Relaxed surfaces of Au2Ti2N2Ta (P63/mmc)

Miller indices refer to the conventional cell with roughly a = 3.0 Å, c = 23.8 Å. A slab's termination, or an adsorbate's site, needn't be the most stable one. Unless it was free, the lattice is the bulk crystal's, which may come from another functional.

A (0001) slab (4 Au, 4 N, 2 Ta and 4 Ti atoms), relaxed in r2SCAN:
14
Lattice="2.9866 0 0 -1.4933 2.5865 0 0 0 36.3751" pbc="T T F"
Au 1.493 0.862 7.508
Ti 0 0 9.652
N 1.493 0.862 10.865
Ta 0 1.724 12.222
N 1.493 0.862 13.578
Ti 0 0 14.797
Au 1.493 0.862 16.973
Au 0 1.724 19.402
Ti 0 0 21.578
N 0 1.724 22.797
Ta 1.493 0.862 24.153
N 0 1.724 25.51
Ti 0 0 26.723
Au 0 1.724 28.868
